Relaxed structures: P42/mnm TiO2(100) on P63/mmc MoTe2(0001)

4 cells of TiO2(100) on 5 of MoTe2(0001), with [001] along [1-100]; the film is strained by +3.8% and −3.4% in the plane and +0.1% along its normal. The learned potential PET-MAD placed the film on the substrate, for up to three pairs of terminations. DFT then relaxed up to 6 Å on each side of the interface, with the rest of the substrate held and the rest of the film rigid, and the same atoms of each slab alone.

The strained slab of P42/mnm TiO2(100) alone (64 O and 32 Ti atoms), relaxed in r2SCAN+rVV10:
96
Lattice="0 6.1415 0 -8.8645 -3.0708 0 0 0 32" pbc="T T F"
O -8.456 -2.585 7.067
O -8.456 0.486 7.067
O -4.024 0.484 7.067
O -4.023 3.555 7.067
Ti -3.507 -1.054 7.979
Ti -7.939 -1.05 7.979
Ti -7.939 2.021 7.979
Ti -3.507 2.017 7.979
O -6.756 0.485 8.781
O -2.324 0.488 8.781
O -6.756 3.556 8.781
O -2.324 3.558 8.781
O -4.632 -1.05 9.394
O -4.632 2.02 9.394
O -0.2 2.021 9.394
O -0.2 5.092 9.394
Ti -5.66 0.488 10.252
Ti -1.226 0.48 10.25
Ti -5.659 3.559 10.251
Ti -1.228 3.551 10.252
O -6.461 -1.049 11.122
O -6.461 2.022 11.122
O -2.029 2.02 11.122
O -2.029 5.091 11.122
O -8.672 -2.584 11.671
O -8.672 0.486 11.67
O -4.24 0.486 11.671
O -4.24 3.557 11.67
Ti -7.837 -1.054 12.554
Ti -3.404 -1.054 12.554
Ti -7.837 2.017 12.554
Ti -3.404 2.017 12.554
O -6.967 0.485 13.447
O -2.534 0.485 13.447
O -6.967 3.556 13.447
O -2.534 3.556 13.447
O -4.753 -1.047 13.958
O -4.753 2.024 13.958
O -0.321 2.024 13.958
O -0.321 5.095 13.958
Ti -5.62 0.483 14.85
Ti -1.188 0.483 14.85
Ti -5.62 3.553 14.85
Ti -1.188 3.553 14.85
O -6.491 -1.056 15.745
O -6.491 2.015 15.745
O -2.058 2.015 15.745
O -2.058 5.085 15.745
O -8.705 -2.594 16.254
O -8.705 0.477 16.254
O -4.273 0.477 16.254
O -4.273 3.548 16.254
Ti -7.837 -1.054 17.148
Ti -3.404 -1.054 17.148
Ti -7.837 2.017 17.148
Ti -3.404 2.017 17.148
O -6.967 0.485 18.041
O -2.534 0.485 18.041
O -6.967 3.556 18.041
O -2.534 3.556 18.041
O -4.753 -1.047 18.552
O -4.753 2.024 18.552
O -0.321 2.024 18.552
O -0.321 5.095 18.552
Ti -5.62 0.483 19.444
Ti -1.188 0.483 19.444
Ti -5.62 3.553 19.444
Ti -1.188 3.553 19.444
O -6.44 -1.048 20.337
O -6.44 2.022 20.337
O -2.008 2.022 20.337
O -2.008 5.093 20.337
O -8.667 -2.584 20.877
O -8.667 0.487 20.877
O -4.235 0.487 20.877
O -4.235 3.558 20.877
Ti -7.881 -1.049 21.745
Ti -3.448 -1.049 21.745
Ti -7.881 2.022 21.745
Ti -3.448 2.022 21.745
O -6.848 0.485 22.615
O -2.416 0.485 22.615
O -6.848 3.556 22.615
O -2.416 3.556 22.615
O -4.53 -1.046 23.224
O -4.53 2.024 23.224
O -0.098 2.024 23.224
O -0.098 5.095 23.224
Ti -5.722 0.478 24.021
Ti -1.289 0.478 24.021
Ti -5.722 3.548 24.021
Ti -1.289 3.548 24.021
O -6.237 -1.052 24.936
O -6.237 2.019 24.936
O -1.805 2.019 24.936
O -1.805 5.089 24.936
